Crystal record: Pb3Sc4O9 (R-3m)

This crystal was modelled from Ba3Sc4O9 (R-3m; itself a constructed crystal) by replacing Ba by Pb.

VASP relaxed the cell in HSE06, with PBE PAW potentials (O, Sc_sv, Pb_d), a 520 eV cutoff, Gaussian smearing of 0.02 eV, 25% exact exchange screened at 0.2 1/Å, and energies, forces and stresses corrected to twice the k-points along each axis by r2SCAN's change. A copy was also relaxed with r2SCAN (VASP) and the machine-learned potential MACE-MPA-0+D3(BJ).

Computing times, on virtual CPUs of a shared Intel Xeon server
Method | k-points | One run
HSE06 (VASP) | 2×2×2 | 6.1 min on 12 CPUs
r2SCAN (VASP) | 5×5×5 | 3.7 min on 4 CPUs
mBJ (VASP) | 5×5×5 | 7 min on 2 CPUs
B1WC (VASP) | 3×3×3 | 8.7 min on 16 CPUs
HSE06+BSE (VASP) | 5×5×5 | 35 min on 16 CPUs
MACE-MPA-0+D3(BJ) | n/a | under 1 s on 1 CPU
One run is the wall time to compute the 16-atom cell from scratch, at fixed geometry with those k-points, plus any analysis of its bands, orbitals and charges, which differs between methods. Semilocal runs correct the energies, forces and stresses of HSE06 (VASP) for a coarse k-mesh, and a single run's time leaves them out. The time of a method with +BSE in its name includes its semilocal bands and screening, but not the run whose gap it borrows.

A machine-learned potential finds that this structure, once disturbed, distorts and gains at least 30 meV per atom. Spin-orbit coupling is left out of the properties listed below, though the crystal holds Pb. The HSE06 k-mesh is coarse, which can put its gap about 0.1 eV off.

data_Pb3Sc4O9
_symmetry_space_group_name_H-M 'R-3m'
_symmetry_Int_Tables_number 166
_cell_length_a 5.736
_cell_length_b 5.736
_cell_length_c 23.546
_cell_angle_alpha 90
_cell_angle_beta 90
_cell_angle_gamma 120
loop_
_atom_site_label
_atom_site_fract_x
_atom_site_fract_y
_atom_site_fract_z
O1 0 0.5 0
O2 0.3431 0.1715 0.1092
Sc1 0 0 0.156
Sc2 0 0 0.2789
Pb1 0 0 0
Pb2 0 0 0.4132

Method | Band gap (eV) | Formation energy (eV/atom) | Volume per atom (Å³) | Harmonic-mean electron mass (m_e)
HSE06 | 3.35 | −2.629 | 13.98 | n/a
r2SCAN | 2.61 | −2.780 | 14.03 | 0.385
MACE-MPA-0+D3(BJ) | n/a | −2.735 | 14.03 | n/a

In HSE06 the gap is indirect; the valence edge is mainly O p. Excitons were added by the Bethe-Salpeter equation (HSE06+BSE, in VASP), on r2SCAN bands moved rigidly to the gap of HSE06. The equation's k-mesh and limited bands can put its refractive index 5% off, or 10% near the absorption edge. HSE06's gap is often 1 to 3 eV too narrow in a wide-gap crystal, and about 1 eV in a thin film, which puts the excitons too low by as much, and an index up to 15% too high. In HSE06+BSE, the mean refractive index at 589 nm is 2.59.

At 0 K, MACE-MPA-0+D3(BJ) finds it unstable, with imaginary vibration at the zone centre (down to 143i cm⁻¹).